Relaxed structures: amorphous SiO2/HfO2 with an oxide layer of 75% Al and 25% Ra

Each slab has the added oxide between SiO2 below and HfO2 above. Learned potentials melted, quenched and relaxed it. DFT then relaxed only its middle, for up to 12 steps.

A slab (Al6Hf24O107Ra2Si24), relaxed in r2SCAN:
163
Lattice="10.5 0 0 0 10.5 0 0 0 29" pbc="T T F"
O 6.786 10.088 5.227
O 9.535 0.22 5.432
O 4.285 0.281 5.42
O 1.712 0.873 5.356
O 4.627 8.132 5.486
O 4.343 5.45 5.734
O 7.779 2.079 5.786
O 3.583 2.873 5.779
O 2.183 6.984 5.802
Si 5.308 9.598 5.838
Si 8.001 0.454 5.965
Si 3.167 1.306 5.988
O 9.868 6.897 6.111
Si 0.483 0.132 6.167
Si 3.774 6.914 6.198
O 8.024 4.979 6.378
O 0.832 9.074 6.44
Si 4.42 4.039 6.562
Si 0.841 7.464 6.59
Si 7.532 3.424 6.71
O 5.934 3.531 6.769
Si 8.569 6.41 7.001
O 7.524 7.674 7.243
O 5.565 9.463 7.435
O 7.997 10.326 7.494
O 0.487 0.898 7.614
O 3.092 1.121 7.593
O 3.866 6.94 7.843
Si 7.041 9.083 7.996
O 8.294 2.97 8.062
O 3.903 4.361 8.076
O 1.005 6.893 8.114
O 9.058 6.115 8.511
Si 1.804 0.98 8.559
Si 3.947 5.738 8.949
O 6.468 1.489 9.326
Si 10.407 6.564 9.276
O 1.553 2.299 9.498
Si 7.725 2.523 9.501
O 6.887 9.433 9.614
O 1.998 10.236 9.557
O 5.34 5.682 9.766
O 2.82 5.903 10.039
O 7.26 3.931 10.088
O 10.066 7.934 10.056
Si 6 0.216 10.244
O 4.5 10.127 10.22
O 8.872 1.842 10.443
O 0.383 5.517 10.427
Si 6.106 4.742 10.847
Si 3.012 10.229 10.843
Si 1.827 2.372 11.076
Si 1.834 5.419 11.2
O 9.919 10.095 11.29
Si 9.512 8.547 11.42
O 2.917 1.259 11.496
O 5.104 3.599 11.514
O 2.112 3.86 11.583
Si 9.563 1.101 11.698
O 7.979 8.231 11.742
O 6.073 0.934 11.756
O 6.833 5.764 11.846
O 2.54 9.099 11.841
O 0.491 1.974 12.024
Si 5.811 2.445 12.477
O 2.043 6.326 12.495
Si 7.024 7.161 12.614
O 7.234 3.164 12.71
O 10.37 7.903 12.722
Al 1.785 7.997 12.918
O 8.808 1.028 13.102
O 5.706 7.833 13.12
Al 8.322 2.54 13.831
O 8.109 6.865 13.842
O 5.135 2.214 13.928
Al 0.957 2.41 13.953
O 9.852 3.253 14.193
Si 9.591 7.377 14.203
O 1.273 0.819 14.452
O 1.863 8.423 14.591
O 1.717 3.813 14.673
Ra 6.568 9.671 14.712
O 10.445 6.191 14.829
O 9.539 8.766 15.024
Al 0.196 4.526 15.152
O 7.513 2.396 15.378
Hf 0.715 9.79 15.517
Al 5.681 2.476 15.602
Ra 3.68 6.045 15.562
O 5.721 7.716 16.197
O 9.964 0.834 16.542
O 5.532 0.991 16.507
O 5.261 3.889 16.556
O 10.063 3.977 16.726
Hf 8.87 2.401 16.929
O 1.196 9.47 17.459
Hf 6.439 7.525 17.943
O 2.14 5.468 17.971
O 7.346 5.667 18.108
O 8.47 8.095 18.132
O 1.686 2.527 18.189
O 7.176 2.619 18.151
Hf 5.968 0.881 18.445
Hf 0.619 0.736 18.505
Hf 5.848 4.381 18.457
O 10.176 6.141 18.468
O 6.368 9.489 18.531
Hf 0.528 4.295 18.597
O 4.816 6.312 18.569
O 9.568 2.067 18.826
Hf 0.264 7.999 18.887
O 4.326 1.208 19.291
O 9.941 9.921 19.361
O 4.219 4.042 19.592
Hf 3.108 5.871 19.648
Hf 2.934 2.443 19.825
Hf 8.532 6.035 19.803
Hf 8.102 9.284 19.818
O 9.444 4.197 19.927
Al 8.25 2.706 20.025
O 1.849 7.489 19.999
O 7.359 0.867 20.098
O 1.637 0.864 20.206
O 6.964 4.071 20.229
O 6.959 7.546 20.226
O 1.751 4.258 20.255
O 9.559 7.699 20.43
O 2.95 2.441 21.891
O 8.201 2.437 21.887
O 2.951 5.94 21.89
O 8.2 5.936 21.888
O 2.95 9.438 21.89
O 8.199 9.436 21.888
O 0.422 2.437 22.086
O 5.673 2.436 22.085
O 0.422 5.939 22.085
O 5.671 5.936 22.083
O 0.422 9.439 22.086
O 5.671 9.437 22.083
Hf 1.534 0.688 22.374
Hf 6.784 0.687 22.37
Hf 1.535 4.19 22.374
Hf 6.785 4.187 22.37
Hf 1.536 7.689 22.373
Hf 6.784 7.687 22.371
Hf 4.199 2.437 23.475
Hf 9.447 2.436 23.474
Hf 4.198 5.936 23.474
Hf 9.447 5.936 23.473
Hf 4.199 9.436 23.475
Hf 9.449 9.436 23.474
O 2.901 0.69 23.848
O 8.15 0.69 23.845
O 2.901 4.193 23.85
O 8.151 4.188 23.846
O 2.901 7.69 23.849
O 8.151 7.687 23.846
O 0.093 0.686 23.898
O 5.343 0.686 23.896
O 0.092 4.187 23.896
O 5.343 4.186 23.896
O 0.093 7.687 23.898
O 5.344 7.686 23.894

A slab (Al6Hf24O107Ra2Si24), relaxed in r2SCAN:
163
Lattice="10.5 0 0 0 10.5 0 0 0 29" pbc="T T F"
O 10.209 9.089 5.423
O 7.659 10.104 5.413
O 9.969 1.146 5.511
O 5.818 1.536 5.528
O 5.078 9.391 5.488
O 4.571 6.675 5.604
O 2.568 8.235 5.623
O 1.618 2.688 5.774
Si 9.177 10.267 5.944
Si 6.171 0 5.989
O 4.926 4.071 5.975
O 2.42 5.132 6.015
Si 4.148 8.184 6.078
Si 1.2 8.951 6.137
O 1.77 10.483 6.149
O 7.561 3.459 6.163
Si 0.911 1.338 6.28
Si 6.017 2.934 6.367
Si 4.015 5.354 6.392
Si 1.333 4.062 6.608
O 10.188 4.301 6.615
Si 8.727 3.839 7.252
O 0.701 8.116 7.441
O 6.209 0.022 7.619
O 9.097 10.41 7.584
O 4.386 8.223 7.7
O 0.667 1.459 7.879
O 5.759 2.565 7.938
O 4.184 5.686 8.001
O 1.819 3.884 8.13
O 8.077 5.046 8.113
O 8.884 2.545 8.225
Si 9.695 1.157 8.47
Si 5.887 1.155 8.729
Si 4.749 7.035 8.761
O 2.274 8.892 8.86
O 6.361 6.863 8.971
Si 0.97 7.788 8.976
O 1.399 6.268 9.124
O 4.431 0.25 9.356
Si 7.382 5.66 9.436
Si 1.396 4.677 9.485
Si 3.481 9.462 9.738
O 9.823 0.719 9.968
O 10.417 4.345 10.039
O 6.742 1.242 10.106
O 4.271 7.942 10.086
O 6.562 4.544 10.282
O 0.28 8.419 10.289
O 8.554 6.144 10.426
O 2.511 4.346 10.581
O 2.589 9.743 11.137
Si 9.659 5.223 11.236
Si 10.02 1.044 11.515
Si 1.084 9.115 11.543
Si 7.003 1.352 11.76
O 0.783 2.003 11.799
Si 6.214 4.337 11.863
O 0.15 6.247 11.905
O 4.631 4.541 11.982
O 8.597 1.453 12.079
Si 3.051 4.539 12.088
O 0.005 10.152 12.193
O 6.442 2.787 12.261
O 9.09 4.191 12.334
O 6.462 0.118 12.63
O 6.814 5.512 12.813
O 2.68 5.923 12.77
O 1.411 8.259 12.842
Ra 4.205 8.021 12.889
O 2.503 3.412 13.096
Si 1.43 2.237 13.286
Al 1.125 6.545 13.324
O 2.328 0.977 13.845
Al 9.598 3.961 13.994
O 0.157 2.532 14.242
O 6.506 8.18 14.245
O 0.298 5.219 14.307
Al 6.379 9.998 14.312
Hf 7.069 6.291 14.619
O 4.617 10.206 14.566
Si 3.577 0.875 14.972
O 1.735 7.149 15.015
O 4.396 2.279 15.073
Ra 0.404 9.635 15.149
O 8.318 4.339 15.222
O 5.455 5.419 15.386
O 7.402 0.278 15.525
O 8.462 7.143 15.827
Hf 1.375 5.525 16.003
Hf 4.787 3.795 16.215
O 2.769 0.48 16.292
O 2.753 4.085 16.495
O 10.205 5.199 17.116
O 6.341 2.848 17.266
Hf 8.405 4.13 17.26
Hf 7.783 0.463 17.419
O 8.925 2.19 17.438
O 9.137 9.46 17.404
O 6.557 9.13 17.535
Hf 8.021 7.688 17.622
O 7.099 5.742 17.725
O 1.829 6.499 17.716
O 1.335 9.296 17.695
O 1.26 2.166 17.799
Al 2.414 0.526 18.045
Al 2.58 3.375 18.192
O 4.382 4.302 18.366
Al 2.587 8.041 18.368
O 3.641 1.926 18.519
O 3.564 9.667 18.588
O 4.267 7.319 18.752
O 9.525 7.416 18.959
Hf 10.303 2.214 19.135
Hf 5.475 2.482 19.091
Hf 0.35 5.809 19.051
Hf 5.607 5.806 19.133
Hf 5.366 9.14 19.121
Hf 10.459 9.363 19.14
O 6.365 0.624 19.232
O 9.461 4.115 19.153
O 9.231 0.516 19.349
O 1.649 4.162 19.524
O 1.361 0.498 19.634
O 6.716 7.562 19.611
O 6.604 4.059 19.706
O 1.467 7.697 19.737
O 0.25 2.325 21.256
O 5.5 2.328 21.261
O 0.255 5.828 21.259
O 5.503 5.826 21.26
O 0.253 9.33 21.259
O 5.503 9.329 21.261
O 2.778 2.327 21.459
O 8.029 2.326 21.456
O 2.782 5.825 21.457
O 8.031 5.827 21.454
O 2.781 9.327 21.457
O 8.03 9.327 21.463
Hf 1.667 0.576 21.742
Hf 6.918 0.577 21.746
Hf 1.668 4.077 21.743
Hf 6.917 4.076 21.743
Hf 1.67 7.576 21.743
Hf 6.919 7.576 21.745
Hf 4.253 2.326 22.848
Hf 9.504 2.325 22.844
Hf 4.255 5.825 22.847
Hf 9.504 5.825 22.844
Hf 4.255 9.327 22.846
Hf 9.507 9.325 22.848
O 0.303 0.577 23.216
O 5.551 0.578 23.218
O 0.3 4.076 23.214
O 5.551 4.075 23.217
O 0.302 7.578 23.215
O 5.552 7.575 23.217
O 3.11 0.577 23.27
O 8.361 0.578 23.272
O 3.108 4.077 23.272
O 8.359 4.076 23.267
O 3.111 7.577 23.269
O 8.361 7.574 23.271

A slab (Al6Hf24O107Ra2Si24), relaxed in r2SCAN:
163
Lattice="10.5 0 0 0 10.5 0 0 0 29" pbc="T T F"
O 7.376 3.233 5.132
O 6.539 0.26 5.54
Si 7.037 1.801 5.917
O 9.09 5.178 6.032
O 6.461 5.6 6.086
Si 7.638 4.477 6.173
O 8.537 1.467 6.445
O 4.227 7.091 6.546
O 10.352 9.984 6.501
O 6.605 8.215 6.604
O 0.634 2.072 6.725
O 5.668 2.308 6.657
O 10.481 7.232 6.76
Si 6.073 9.755 6.756
Si 5.798 6.813 6.915
O 4.453 9.65 6.893
Si 9.944 0.983 7.031
O 2.06 8.692 7.027
O 3.15 3.108 7.122
O 0.946 4.693 7.134
Si 10.15 5.696 7.157
Si 0.469 8.68 7.277
Si 3.575 8.362 7.363
Si 1.544 3.213 7.463
O 7.687 3.846 7.671
Si 4.573 2.698 7.783
O 6.627 10.364 8.172
O 5.784 6.479 8.522
O 9.738 0.863 8.632
O 4.537 1.378 8.739
O 5.279 3.87 8.697
O 9.519 5.755 8.651
O 0.088 8.867 8.859
O 3.736 7.984 8.952
O 1.504 2.949 9.051
Si 6.876 3.673 9.055
Si 5.978 0.838 9.304
O 6.984 2.122 9.534
Si 10.499 10.301 9.585
Si 4.887 7.126 9.794
O 1.451 0.388 9.91
O 7.52 4.751 10.091
Si 8.806 5.756 10.075
O 8.549 7.354 10.292
Si 1.379 1.984 10.354
O 5.682 0.066 10.639
O 4.112 6.153 10.837
O 5.872 7.92 10.832
O 9.594 9.952 10.944
O 10.436 2.066 11.094
O 2.731 2.231 11.161
O 9.771 5.285 11.291
Si 9.186 8.366 11.381
O 1.816 5.644 11.827
Al 9.223 1.226 12.04
O 0.055 7.704 11.965
O 7.51 1.107 12.132
Si 6.021 0.538 12.152
Si 3.413 5.59 12.208
Si 0.33 6.078 12.224
O 4.006 4.1 12.4
Si 6.403 8.235 12.354
O 8.005 8.62 12.407
Si 3.596 2.537 12.484
O 4.992 1.699 12.591
O 5.752 9.622 12.936
O 6.279 6.99 13.341
O 9.625 1.321 13.668
O 2.712 2.2 13.738
O 3.546 6.309 13.659
O 0.088 5.925 13.799
O 8.258 5.129 14.7
Al 6.988 6.326 14.768
O 1.017 0.356 15.117
Si 9.928 0.613 15.059
Al 2.564 1.127 15.058
Si 9.811 5.304 15.139
Ra 1.283 8.238 15.083
O 9.276 9.599 15.125
O 3.584 10.211 15.176
Al 3.986 5.947 15.341
O 0.148 4.015 15.577
O 5.695 5.542 15.708
O 7.221 7.602 16.044
O 6.512 10.223 15.958
Ra 6.747 2.527 16.223
O 9.898 6.497 16.247
Al 7.964 9.289 16.236
O 9.386 1.463 16.322
O 2.781 5.063 16.269
O 3.73 7.456 16.292
Hf 4.826 9.286 16.342
O 2.737 2.265 16.384
Al 1.568 3.741 16.558
Hf 6.479 6.396 17.689
O 8.626 9.848 17.808
O 8.065 4.99 17.879
O 1.141 7.702 17.871
O 4.18 10.381 17.865
O 0.983 2.643 17.958
O 1.074 5.138 18.067
Hf 2.763 6.404 18.11
O 1.175 0.099 18.169
O 5.549 8.194 18.157
Hf 9.803 1.249 18.337
Hf 2.881 1.462 18.318
O 4.739 2.577 18.314
O 4.699 5.568 18.256
Hf 9.875 6.497 18.323
O 7.939 2.194 18.522
O 7.944 7.315 18.757
O 3.064 7.97 19.449
Hf 1.25 9.098 19.489
Hf 8.214 3.83 19.577
Hf 4.516 4.015 19.598
Hf 8.277 9.104 19.63
Hf 4.624 9.321 19.579
Hf 1.055 3.826 19.667
O 10.072 7.95 19.77
O 9.941 2.65 19.913
O 2.765 2.73 19.868
O 9.843 5.203 20.003
O 2.809 5.258 19.983
O 6.407 4.748 20.073
O 6.461 10.072 20.086
O 9.835 10.448 20.051
O 2.942 10.491 20.089
O 1.152 3.958 21.74
O 4.646 3.959 21.739
O 8.149 3.963 21.734
O 1.146 9.209 21.737
O 4.655 9.21 21.735
O 8.145 9.211 21.737
O 1.148 1.234 21.937
O 4.651 1.234 21.93
O 8.149 1.239 21.921
O 1.151 6.484 21.932
O 4.649 6.486 21.928
O 8.148 6.487 21.93
Hf 2.898 0.122 22.22
Hf 6.401 0.119 22.219
Hf 9.896 0.121 22.221
Hf 2.899 5.369 22.224
Hf 6.398 5.371 22.22
Hf 9.898 5.372 22.22
Hf 1.149 2.707 23.324
Hf 4.651 2.704 23.322
Hf 8.149 2.705 23.316
Hf 1.149 7.955 23.32
Hf 4.65 7.955 23.32
Hf 8.148 7.956 23.321
O 2.9 1.556 23.747
O 6.403 1.554 23.744
O 9.894 1.558 23.747
O 2.898 3.997 23.698
O 6.397 3.996 23.69
O 9.897 3.999 23.691
O 2.901 6.808 23.748
O 6.397 6.805 23.747
O 9.899 6.807 23.746
O 2.899 9.248 23.689
O 6.398 9.248 23.695
O 9.894 9.249 23.692

A slab (Al6Hf24O107Ra2Si24), relaxed in r2SCAN:
163
Lattice="10.5 0 0 0 10.5 0 0 0 29" pbc="T T F"
O 6.931 1.698 5.244
O 6.355 4.455 5.473
O 7.755 9.486 5.468
O 8.863 3.273 5.593
O 6.727 7.056 5.743
O 9.401 7.14 5.831
Si 7.271 3.165 5.888
Si 6.895 0.259 6.045
O 5.298 10.439 6.047
O 0.881 2.665 6.081
Si 8.002 7.991 6.129
O 4.234 6.1 6.158
Si 5.842 5.8 6.288
O 1.516 6.285 6.296
O 3.029 1.208 6.665
Si 10.006 3.238 6.73
O 3.01 3.944 6.688
Si 10.464 6.344 6.837
Si 2.876 5.554 6.881
Si 2.219 2.569 6.999
O 10.113 4.796 7.176
Si 4.367 0.51 7.251
O 7.133 3.147 7.5
O 7.339 0.576 7.604
O 8.03 8.326 7.714
O 6.109 5.636 7.876
O 9.803 2.257 8.048
O 5.075 1.674 8.153
O 4.183 9.731 8.213
O 10.271 7.116 8.261
Si 6.678 1.872 8.371
O 2.779 5.827 8.481
O 1.797 2.549 8.579
Si 8.895 7.682 8.919
Si 0.368 2.285 9.254
Si 6.352 6.426 9.294
O 5.617 7.871 9.299
O 7.953 6.53 9.517
Si 4.337 8.847 9.574
O 3.048 7.891 9.847
O 6.999 2.082 9.895
Si 2.616 6.335 9.988
O 0.425 0.914 10.115
O 10.385 3.489 10.229
O 9.454 8.555 10.167
O 5.939 5.658 10.643
O 3.427 5.192 10.816
O 1.202 6.233 10.78
O 4.506 9.788 10.908
O 8.528 0.485 11.195
Si 6.749 2.535 11.419
O 5.34 3.333 11.437
Si 10.066 0.685 11.461
Si 4.832 4.855 11.485
Si 9.727 3.447 11.695
O 8.108 3.42 11.756
Si 9.42 8.486 11.788
Si 0.703 6.053 12.315
O 7.927 8.657 12.325
O 10.474 9.806 12.293
O 6.408 1.233 12.369
O 10.259 2.038 12.392
O 3.975 7.768 12.37
Si 3.999 9.37 12.442
O 10.096 7.216 12.482
Al 7.54 10.348 12.509
O 10.352 4.656 12.559
O 2.559 9.951 12.873
O 4.652 5.24 13.065
O 1.84 6.151 13.47
O 5.07 9.838 13.639
Al 3.652 6.71 13.672
Al 1.178 9.954 13.923
O 6.611 3.29 13.993
O 8.169 0.166 14.111
Hf 5.861 1.434 14.468
Hf 6.083 5.071 14.644
O 5.236 6.951 14.765
O 1.281 0.91 14.921
O 0.139 8.907 14.888
O 4.08 1.81 15.043
O 2.96 7.846 14.983
Ra 9.661 2.666 15.235
Al 8.934 9.404 15.164
O 8.092 7.889 15.43
Hf 4.774 8.712 15.606
O 10.051 6.032 15.745
Hf 1.426 6.75 15.763
Al 2.722 1.119 15.896
O 6.098 10.24 15.885
O 5.142 4.338 16.093
O 2.429 5.115 16.097
O 7.543 5.393 16.128
O 6.979 1.996 16.197
Si 8.652 6.661 16.316
O 3.276 9.99 16.46
O 8.665 10.436 16.643
Si 7.152 0.507 16.854
O 2.41 2.191 17.364
Hf 3.499 4.041 17.432
O 8.645 3.197 17.647
Hf 6.692 4.017 17.615
O 4.85 8.121 17.612
O 1.701 7.428 17.694
O 8.815 7.133 17.837
O 5.157 2.729 17.981
Hf 2.96 9.105 18.267
O 6.704 0.323 18.387
O 5.107 5.288 18.384
O 1.35 10.25 18.677
O 2.413 4.758 18.884
O 7.625 5.108 19.174
Ra 9.236 9.959 19.223
O 3.836 0.098 19.26
Hf 1.993 1.509 19.332
Hf 5.368 6.97 19.27
Hf 5.367 1.448 19.459
Hf 9.011 3.578 19.48
O 10.195 5.229 19.466
Hf 1.422 6.316 19.451
Al 8.781 6.55 19.543
O 0.166 2.361 19.846
O 3.465 7.631 19.833
O 7.133 2.569 19.934
O 7.182 7.651 19.914
O 3.607 2.513 19.997
O 10.377 7.668 19.987
O 1.828 1.177 21.571
O 5.331 1.178 21.57
O 8.826 1.172 21.568
O 1.823 6.426 21.569
O 5.329 6.429 21.566
O 8.832 6.421 21.567
O 1.829 3.703 21.759
O 5.328 3.704 21.757
O 8.828 3.698 21.763
O 8.83 8.949 21.759
O 1.829 8.953 21.76
O 5.328 8.954 21.758
Hf 3.577 7.838 22.049
Hf 7.077 7.836 22.047
Hf 0.079 2.584 22.051
Hf 3.578 2.587 22.052
Hf 7.077 2.585 22.053
Hf 0.078 7.832 22.053
Hf 5.328 5.171 23.148
Hf 1.828 5.17 23.151
Hf 8.828 5.169 23.151
Hf 1.829 10.42 23.152
Hf 5.329 10.421 23.151
Hf 8.828 10.418 23.151
O 0.076 1.21 23.523
O 3.579 1.212 23.522
O 7.079 1.212 23.527
O 0.076 6.46 23.527
O 3.577 6.462 23.519
O 7.078 6.463 23.519
O 0.08 4.019 23.577
O 3.579 4.021 23.577
O 7.075 4.022 23.577
O 0.079 9.269 23.579
O 3.579 9.27 23.579
O 7.077 9.27 23.574

A slab (Al6Hf24O107Ra2Si24), relaxed in r2SCAN:
163
Lattice="10.5 0 0 0 10.5 0 0 0 29" pbc="T T F"
O 0.493 5.216 5.195
O 2.573 7.153 5.383
O 10.473 7.84 5.638
O 10.097 2.412 5.798
Si 1.056 6.641 5.82
O 5.292 7.533 5.902
O 3.752 9.564 5.935
O 7.954 8.522 6.048
Si 0.107 3.94 6.187
Si 3.743 7.962 6.235
O 7.368 5.939 6.262
O 5.491 1.182 6.401
Si 6.806 7.455 6.518
O 10.063 10.273 6.525
Si 9.496 8.738 6.59
O 2.925 1.389 6.674
Si 4.159 0.345 6.827
O 8.011 1.134 6.935
Si 9.605 1.288 6.907
O 1.523 3.655 6.891
O 6.892 3.44 7.055
O 9.396 4.462 7.124
Si 6.64 1.864 7.332
Si 7.82 4.749 7.288
O 1.114 6.364 7.412
Si 2.595 2.684 7.564
O 3.295 7.754 7.799
O 3.906 3.559 7.883
O 6.683 7.696 8.13
O 9.544 8.254 8.151
O 10.08 1.79 8.4
O 5.128 5.672 8.351
O 4.412 10.347 8.363
Si 2.109 6.927 8.544
O 7.615 5.301 8.806
O 6.284 1.548 8.898
O 2.072 2.208 9
Si 4.027 4.717 9.004
Si 6.416 6.373 9.014
O 2.707 5.613 9.295
O 1.315 7.921 9.511
Si 5.127 0.62 9.597
Si 0.61 1.906 9.604
Si 10.19 7.941 9.618
O 9.757 6.455 10.106
O 10.485 3.167 10.403
O 4.615 4.186 10.39
O 4.252 1.618 10.53
O 0.648 0.641 10.56
O 6.417 6.814 10.589
O 5.519 9.912 10.601
O 9.866 8.984 10.811
Si 4.77 2.91 11.368
O 8.23 4.556 11.388
Si 9.29 5.749 11.476
Si 0.301 10.02 11.676
O 6.251 2.723 11.9
Si 0.029 3.372 11.98
Si 6.941 7.133 12.1
O 0.07 4.985 12.226
Si 5.341 9.634 12.177
O 8.532 6.897 12.346
O 1.643 9.499 12.326
O 1.294 2.501 12.468
O 6.658 8.706 12.534
O 3.794 3.292 12.619
Al 7.594 3.495 12.586
O 9.249 2.598 12.81
O 4.202 8.539 12.769
O 9.883 0.103 12.912
O 5.17 0.425 13.084
O 6.064 6.415 13.255
Si 2.51 2.807 13.48
Al 2.509 8.612 13.527
O 1.65 7.167 13.839
Si 9.564 1.308 13.921
Al 5.323 7.802 14.083
O 7.4 3.943 14.238
O 1.979 4.072 14.348
O 3.018 1.709 14.503
Al 1.235 5.734 14.587
O 8.299 0.944 14.87
O 0.194 1.819 14.943
O 10.12 5.067 14.904
Hf 4.532 0.479 15
O 2.913 9.485 15.072
Ra 4.835 4.537 15.17
O 4.229 7.038 15.211
O 5.601 9.173 15.183
Al 8.472 4.772 15.315
O 5.708 1.996 15.693
Hf 0.568 3.506 16.144
O 7.578 5.961 16.177
O 1.742 5.422 16.282
Hf 7.478 1.9 16.39
O 8.872 3.372 16.45
Hf 4.149 8.416 16.64
Ra 0.932 10.05 16.865
O 4.374 0.043 17.093
O 1.639 2.25 17.26
O 2.514 7.846 17.606
O 5.337 7.208 17.786
O 5.947 4.212 17.891
O 10.424 7.427 17.89
O 7.079 0.769 18.034
O 0.38 4.355 18.023
Hf 7.019 5.93 18.011
Hf 1.567 6.18 18.116
Al 2.162 2.992 18.768
O 3.003 4.632 18.852
Hf 4.998 0.613 18.961
O 7.511 7.756 18.951
O 3.728 2.189 19.108
O 8.586 5.526 19.259
O 4.155 9.324 19.296
O 8.862 2.339 19.372
Hf 4.868 3.98 19.54
Hf 9.447 7.52 19.534
O 9.486 9.624 19.513
Hf 5.561 7.968 19.632
Hf 9.851 3.994 19.652
Hf 8.191 0.567 19.811
O 5.788 5.909 20.047
O 6.058 2.372 20.09
O 1.014 2.759 20.085
O 0.616 6.093 20.062
O 6.455 9.824 20.114
O 4.784 0.779 21.71
O 10.034 0.776 21.706
O 4.784 4.283 21.712
O 10.035 4.277 21.702
O 4.783 7.779 21.713
O 10.033 7.776 21.703
O 2.063 0.775 21.91
O 7.313 0.775 21.896
O 2.065 4.274 21.906
O 7.314 4.275 21.898
O 2.064 7.777 21.908
O 7.31 7.773 21.904
Hf 0.951 2.525 22.191
Hf 6.199 2.525 22.188
Hf 0.951 6.025 22.188
Hf 6.196 6.023 22.195
Hf 0.95 9.524 22.191
Hf 6.198 9.525 22.19
Hf 3.538 0.775 23.298
Hf 8.784 0.773 23.288
Hf 3.536 4.275 23.299
Hf 8.787 4.273 23.287
Hf 3.536 7.775 23.3
Hf 8.787 7.772 23.289
O 2.391 2.526 23.723
O 4.834 2.529 23.664
O 7.64 2.523 23.711
O 10.082 2.528 23.662
O 2.39 6.026 23.719
O 4.833 6.026 23.674
O 7.641 6.021 23.717
O 10.082 6.023 23.659
O 2.392 9.526 23.722
O 4.835 9.528 23.668
O 7.642 9.526 23.712
O 10.083 9.521 23.662

A slab (Al6Hf24O107Ra2Si24), relaxed in r2SCAN:
163
Lattice="10.5 0 0 0 10.5 0 0 0 29" pbc="T T F"
O 1.396 0.926 5.288
O 4.021 1.155 5.329
O 2.792 8.955 5.334
O 6.609 2.054 5.483
O 0.823 3.657 5.593
Si 2.76 0.124 5.748
O 9.337 1.757 5.735
O 4.261 6.503 5.785
O 4.731 3.863 5.858
Si 0.438 2.083 5.978
Si 5.057 2.26 6.016
O 1.676 6.366 6.182
Si 2.963 7.455 6.165
O 9.622 5.495 6.394
Si 7.914 2.068 6.488
Si 0.707 5.04 6.532
Si 5.08 5.308 6.583
O 6.716 5.609 6.596
O 8.079 3.522 7.192
Si 8.201 5.135 7.164
O 2.84 0.066 7.367
O 0.707 1.94 7.56
O 5.08 1.998 7.628
O 3.342 8.028 7.642
O 7.493 1.018 7.679
O 5.368 9.921 7.942
O 1.086 4.467 8.044
O 4.499 5.243 8.112
Si 3.788 9.513 8.135
Si 6.01 0.874 8.358
O 8.447 5.785 8.621
Si 0.792 3.009 8.763
O 9.831 3.447 9.421
O 5.692 7.347 9.428
Si 4.736 6.018 9.488
O 3.508 9.684 9.704
Si 9.155 4.878 9.814
O 5.942 1.112 9.927
O 1.621 2.43 10.086
O 3.38 6.533 10.24
O 5.514 4.956 10.434
O 10.264 5.878 10.438
O 8.018 4.515 10.906
Si 6.036 7.982 10.894
O 6.898 9.328 10.852
O 2.896 4.303 11.03
Si 6.687 0.416 11.178
O 8.143 1.068 11.243
Si 3.296 9.147 11.197
O 1.786 8.594 11.295
Si 2.338 2.902 11.517
Si 6.691 5.176 11.515
Si 2.984 5.777 11.633
O 4.636 8.32 11.64
O 6.854 6.82 11.721
O 0.028 0.041 11.892
Si 0.004 6.327 11.975
O 3.6 2.157 12.201
O 10.038 7.863 12.234
O 1.586 6.179 12.32
O 3.247 10.263 12.334
Si 0.637 9.102 12.352
O 5.769 0.66 12.481
Si 9.153 0.76 12.471
O 4.096 5.888 12.789
O 1.423 3.24 12.882
O 6.3 4.529 12.943
O 9.672 5.311 12.903
Si 4.234 0.851 12.968
O 9.472 2.221 13.14
Al 10.238 3.739 13.36
O 8.553 10.289 13.571
Si 5.046 5.094 13.853
O 1.153 9.177 13.864
O 4.146 3.923 14.522
Ra 8.019 7.819 14.463
O 4.162 0.729 14.566
Hf 2.294 3.529 15.024
O 0.21 4.069 15.039
O 5.675 6.015 15
Al 1.767 8.141 15.164
O 3.244 7.296 15.343
O 0.472 6.976 15.358
Ra 10.113 0.807 15.496
O 2.153 1.851 15.881
Al 3.205 0.453 15.998
Al 0.509 5.489 16.167
Al 4.683 6.921 16.185
O 2.072 9.598 16.274
O 8.897 9.227 16.38
O 5.826 8.242 16.569
O 2.013 4.641 16.681
O 3.958 0.374 17.665
O 10.133 5.547 17.695
O 4.492 5.816 17.661
O 7.254 2.791 17.895
O 7.272 5.32 18.03
O 0.23 0.186 18.092
O 0.26 3.053 18.096
O 3.725 3.16 18.083
O 0.339 8.102 18.061
O 3.645 8.265 18.137
Hf 5.432 9.348 18.124
O 7.229 10.349 18.148
Hf 9.137 9.343 18.233
Al 2.004 3.793 18.348
Hf 5.554 4.055 18.295
Hf 8.914 3.982 18.395
Hf 1.917 9.258 18.371
Hf 0.246 6.613 19.412
Hf 3.756 6.692 19.411
O 8.802 7.716 19.428
Hf 7.224 1.347 19.51
Hf 3.789 1.53 19.494
O 1.998 5.242 19.492
O 5.683 7.822 19.494
Hf 0.24 1.537 19.57
Hf 7.212 6.562 19.581
O 8.936 2.546 19.813
O 2.021 2.554 19.751
O 5.543 2.587 19.752
O 1.97 7.714 19.85
O 2.115 0.041 19.927
O 5.387 0.067 19.955
O 8.998 0.063 20.015
O 5.436 5.24 19.979
O 9.04 5.224 20.005
O 0.242 1.154 21.621
O 3.751 1.154 21.623
O 7.241 1.154 21.624
O 0.246 6.405 21.621
O 3.749 6.403 21.622
O 7.244 6.404 21.622
O 0.246 3.874 21.81
O 3.748 3.873 21.812
O 7.25 3.874 21.814
O 0.242 9.125 21.824
O 3.745 9.124 21.821
O 7.24 9.123 21.823
Hf 1.997 4.988 22.099
Hf 5.498 4.991 22.099
Hf 8.997 4.989 22.1
Hf 1.993 10.236 22.105
Hf 5.493 10.241 22.11
Hf 8.99 10.237 22.107
Hf 0.244 2.401 23.204
Hf 3.746 2.402 23.206
Hf 7.246 2.403 23.208
Hf 0.242 7.648 23.21
Hf 3.744 7.649 23.21
Hf 7.24 7.648 23.211
O 1.994 1.102 23.577
O 5.494 1.106 23.587
O 8.991 1.103 23.58
O 1.995 3.544 23.623
O 5.496 3.548 23.625
O 8.998 3.546 23.63
O 1.993 6.349 23.577
O 5.495 6.351 23.581
O 8.994 6.351 23.579
O 1.993 8.792 23.633
O 5.491 8.795 23.639
O 8.99 8.792 23.635
